Relaxed structures: R-3m B(01-12) on F-43m LiZnN(100)

2 cells of B(01-12) on 4 of LiZnN(100), with [2-201] along [01-1]; the film is strained by −0.7% and −3.5% in the plane and +0.9% along its normal. The learned potential PET-MAD placed the film on the substrate, for up to three pairs of terminations. DFT then relaxed up to 6 Å on each side of the interface, with the rest of the substrate held and the rest of the film rigid, and the same atoms of each slab alone.

The interface (B120Li36N36Zn36), relaxed in r2SCAN+rVV10:
228
Lattice="0 6.8727 0 -6.8727 0 0 0 0 51.84" pbc="T T F"
Li -2.584 1.721 6.522
Li -2.584 5.157 6.522
Zn -6.837 3.434 6.799
Zn -6.837 6.87 6.799
N -1.731 0.001 7.392
N -1.731 3.438 7.392
N -5.161 0.001 7.558
N -5.161 3.437 7.558
Li -3.397 0.001 8.472
Zn -5.077 1.72 8.543
Li -3.397 3.438 8.472
Zn -5.077 5.156 8.543
Zn -1.603 1.719 8.726
Zn -1.603 5.155 8.726
Li -6.679 0.001 9.043
Li -6.679 3.437 9.043
N -3.39 1.719 9.856
N -3.39 5.155 9.856
N -6.864 1.719 10
N -6.864 5.156 10
Zn -3.425 0 11.055
Li -5.137 1.718 11.081
Li -1.724 1.718 11.139
Zn -3.425 3.436 11.055
Li -5.137 5.154 11.081
Li -1.724 5.154 11.139
Zn -0.004 0 11.253
Zn -0.004 3.436 11.253
N -5.154 0 12.355
N -1.718 0 12.355
N -5.154 3.436 12.355
N -1.718 3.436 12.355
Li -3.436 0 13.57
Li 0 0 13.57
Zn -5.154 1.718 13.57
Zn -1.718 1.718 13.57
Li -3.436 3.436 13.57
Li 0 3.436 13.57
Zn -5.154 5.154 13.57
Zn -1.718 5.154 13.57
N -3.436 1.718 14.785
N 0 1.718 14.785
N -3.436 5.154 14.785
N 0 5.154 14.785
Zn -3.436 0 16
Zn 0 0 16
Li -5.154 1.718 16
Li -1.718 1.718 16
Zn -3.436 3.436 16
Zn 0 3.436 16
Li -5.154 5.154 16
Li -1.718 5.154 16
N -5.154 0 17.215
N -1.718 0 17.215
N -5.154 3.436 17.215
N -1.718 3.436 17.215
Li -3.436 0 18.43
Li 0 0 18.43
Zn -5.154 1.718 18.43
Zn -1.718 1.718 18.43
Li -3.436 3.436 18.43
Li 0 3.436 18.43
Zn -5.154 5.154 18.43
Zn -1.718 5.154 18.43
N -3.436 1.718 19.645
N 0 1.718 19.645
N -3.436 5.154 19.645
N 0 5.154 19.645
Zn -3.436 0 20.86
Zn 0 0 20.86
Li -5.154 1.718 20.86
Li -1.718 1.718 20.86
Zn -3.436 3.436 20.86
Zn 0 3.436 20.86
Li -5.154 5.154 20.86
Li -1.718 5.154 20.86
N -5.154 0 22.075
N -1.718 0 22.075
N -5.154 3.436 22.075
N -1.718 3.436 22.075
Li -3.452 0.015 23.23
Li -3.413 3.404 23.157
Li -0.005 3.444 23.216
Li -6.81 6.854 23.233
Zn -1.7 1.711 23.314
Zn -5.158 5.145 23.267
Zn -1.718 5.134 23.336
Zn -5.197 1.714 23.468
N -6.854 5.161 24.382
N -3.432 1.762 24.511
N -3.446 5.201 24.454
N -0.057 1.702 24.574
Li -0.803 6.705 25.186
Zn -3.836 3.525 25.424
Zn -6.812 3.586 25.564
Zn -3.412 6.868 25.654
Li -1.976 1.982 25.836
Li -5.462 5.536 25.834
Zn -0.003 1.415 26.708
N -1.665 0.207 26.823
N -5.184 3.611 26.776
Zn -1.807 4.972 26.883
Li -4.457 1.736 27.229
N -1.19 3.136 27.22
N -4.619 6.632 27.267
Li -4.181 4.881 27.629
B -5.561 3.477 28.194
B -2.127 0.213 28.256
Zn -6.261 6.623 28.328
B -0.409 3.227 28.508
B -3.831 6.701 28.549
Li -2.558 3.236 28.62
B -6.135 1.911 28.749
B -2.587 5.465 28.75
B -3.29 1.298 29.347
B -6.617 4.698 29.276
B -4.598 2.543 29.4
B -1.169 6.139 29.433
B -4.966 4.27 29.723
B -1.611 0.952 29.784
B -0.495 2.092 29.91
B -3.854 5.443 29.88
B -4.258 0.226 30.34
B -0.809 3.752 30.305
B -5.701 1.647 30.421
B -2.185 5.113 30.403
B -2.799 0.932 31.025
B -4.982 3.141 31.036
B -6.182 4.386 30.979
B -1.543 6.625 31.061
B -6.679 2.742 31.384
B -3.218 6.126 31.396
B -5.607 0.329 31.835
B -2.167 3.762 31.846
B -2.616 2.085 32.2
B -3.842 3.313 32.215
B -6.043 5.529 32.184
B -0.399 6.763 32.224
B -6.59 1.372 32.876
B -1.112 2.766 32.852
B -3.158 4.803 32.869
B -4.553 6.206 32.854
B -4.922 0.997 33.304
B -1.486 4.433 33.304
B -3.781 2.136 33.466
B -0.345 5.572 33.466
B -0.725 0.366 33.905
B -2.121 1.762 33.902
B -4.161 3.802 33.905
B -5.557 5.198 33.902
B -6.096 1.045 34.56
B -1.43 3.26 34.559
B -2.66 4.481 34.56
B -4.867 6.697 34.559
B -3.1 2.808 34.935
B -6.537 6.245 34.935
B -2.071 0.417 35.375
B -5.508 3.853 35.375
B -5.948 2.183 35.749
B -2.512 5.619 35.749
B -0.303 3.403 35.751
B -3.739 6.84 35.751
B -3.053 1.464 36.406
B -4.449 2.86 36.403
B -6.489 4.9 36.406
B -1.012 6.297 36.403
B -1.391 1.092 36.844
B -4.827 4.528 36.844
B -0.25 2.231 37.006
B -3.686 5.667 37.006
B -4.066 0.461 37.446
B -5.462 1.857 37.443
B -0.63 3.897 37.446
B -2.026 5.293 37.443
B -2.565 1.14 38.101
B -4.772 3.355 38.099
B -6.001 4.576 38.101
B -1.335 6.792 38.099
B -6.442 2.903 38.476
B -3.005 6.34 38.476
B -5.413 0.512 38.916
B -1.976 3.948 38.916
B -0.207 0.062 39.292
B -2.417 2.278 39.29
B -3.644 3.498 39.292
B -5.853 5.714 39.29
B -6.394 1.559 39.946
B -0.917 2.955 39.944
B -2.958 4.995 39.946
B -4.353 6.392 39.944
B -4.732 1.187 40.385
B -1.296 4.623 40.385
B -3.591 2.326 40.547
B -0.155 5.762 40.547
B -0.535 0.556 40.987
B -1.931 1.952 40.984
B -3.971 3.993 40.987
B -5.367 5.388 40.984
B -4.662 0.025 41.627
B -5.892 1.256 41.629
B -1.225 3.461 41.627
B -2.456 4.692 41.629
B -2.89 3.03 42.017
B -6.326 6.466 42.017
B -1.857 0.625 42.432
B -5.294 4.062 42.432
B -3.513 0.187 42.812
B -5.727 2.404 42.813
B -0.077 3.624 42.812
B -2.291 5.84 42.813
B -2.853 1.696 43.444
B -4.218 3.065 43.443
B -6.29 5.133 43.444
B -0.782 6.502 43.443
B -1.17 1.309 43.909
B -4.606 4.745 43.909
B -0.052 2.426 44.045
B -3.489 5.863 44.045
B -3.974 0.7 44.496
B -5.209 1.942 44.498
B -0.538 4.137 44.496
B -1.773 5.378 44.498
B -1.263 0.067 45.034
B -2.412 1.213 45.035
B -4.7 3.503 45.034
B -5.848 4.649 45.035
B -6.224 3.122 45.413
B -2.788 6.559 45.413

The strained slab of R-3m B(01-12) alone (B120), relaxed in r2SCAN+rVV10:
120
Lattice="0 6.8727 0 -6.8727 0 0 0 0 30.24" pbc="T T F"
B -2.225 0.22 6.625
B -5.661 3.657 6.625
B -6.036 2.15 6.97
B -0.295 3.282 6.971
B -2.6 5.586 6.97
B -3.731 6.718 6.971
B -3.229 1.4 7.551
B -4.482 2.652 7.551
B -6.666 4.837 7.551
B -1.045 6.089 7.551
B -1.516 0.93 7.989
B -4.952 4.366 7.989
B -0.403 2.042 8.109
B -3.84 5.479 8.109
B -4.225 0.281 8.58
B -5.601 1.657 8.58
B -0.789 3.717 8.58
B -2.164 5.093 8.58
B -2.72 0.937 9.231
B -4.946 3.162 9.232
B -6.157 4.373 9.231
B -1.509 6.598 9.232
B -6.6 2.718 9.598
B -3.164 6.155 9.598
B -5.56 0.322 10.031
B -2.124 3.759 10.031
B -2.567 2.09 10.406
B -3.794 3.316 10.407
B -6.003 5.526 10.406
B -0.358 6.753 10.407
B -6.545 1.373 11.058
B -1.071 2.774 11.056
B -3.108 4.81 11.058
B -4.507 6.21 11.056
B -4.879 1.002 11.499
B -1.443 4.439 11.499
B -3.738 2.141 11.661
B -0.302 5.578 11.661
B -0.682 0.372 12.1
B -2.078 1.768 12.097
B -4.118 3.808 12.1
B -5.514 5.204 12.097
B -6.053 1.05 12.755
B -1.387 3.266 12.754
B -2.617 4.487 12.755
B -4.824 6.702 12.754
B -3.058 2.814 13.13
B -6.494 6.25 13.13
B -2.029 0.422 13.57
B -5.465 3.859 13.57
B -5.905 2.188 13.944
B -0.26 3.409 13.946
B -2.469 5.625 13.944
B -3.696 6.845 13.946
B -3.01 1.469 14.601
B -4.406 2.866 14.598
B -6.446 4.905 14.601
B -0.969 6.302 14.598
B -1.348 1.097 15.039
B -4.784 4.534 15.039
B -0.207 2.236 15.201
B -3.643 5.673 15.201
B -4.023 0.467 15.641
B -5.419 1.863 15.638
B -0.587 3.903 15.641
B -1.983 5.299 15.638
B -2.522 1.146 16.296
B -4.729 3.361 16.294
B -5.958 4.582 16.296
B -1.292 6.797 16.294
B -6.399 2.909 16.671
B -2.962 6.345 16.671
B -5.37 0.518 17.111
B -1.933 3.954 17.111
B -0.165 0.068 17.487
B -2.374 2.283 17.485
B -3.601 3.504 17.487
B -5.81 5.72 17.485
B -6.351 1.564 18.141
B -0.874 2.961 18.139
B -2.915 5.001 18.141
B -4.311 6.397 18.139
B -4.689 1.193 18.58
B -1.253 4.629 18.58
B -3.548 2.332 18.742
B -0.112 5.768 18.742
B -0.492 0.562 19.182
B -1.888 1.958 19.179
B -3.928 3.998 19.182
B -5.324 5.394 19.179
B -4.619 0.03 19.822
B -5.849 1.261 19.824
B -1.183 3.467 19.822
B -2.413 4.698 19.824
B -2.847 3.036 20.212
B -6.283 6.472 20.212
B -1.815 0.631 20.628
B -5.251 4.067 20.628
B -3.47 0.193 21.007
B -5.684 2.41 21.008
B -0.034 3.629 21.007
B -2.248 5.846 21.008
B -2.811 1.702 21.639
B -4.176 3.071 21.638
B -6.247 5.138 21.639
B -0.739 6.507 21.638
B -1.127 1.314 22.104
B -4.564 4.751 22.104
B -0.009 2.432 22.24
B -3.446 5.868 22.24
B -3.931 0.706 22.691
B -5.166 1.947 22.693
B -0.495 4.142 22.691
B -1.73 5.384 22.693
B -1.22 0.073 23.229
B -2.369 1.218 23.23
B -4.657 3.509 23.229
B -5.806 4.655 23.23
B -6.181 3.128 23.608
B -2.745 6.564 23.608
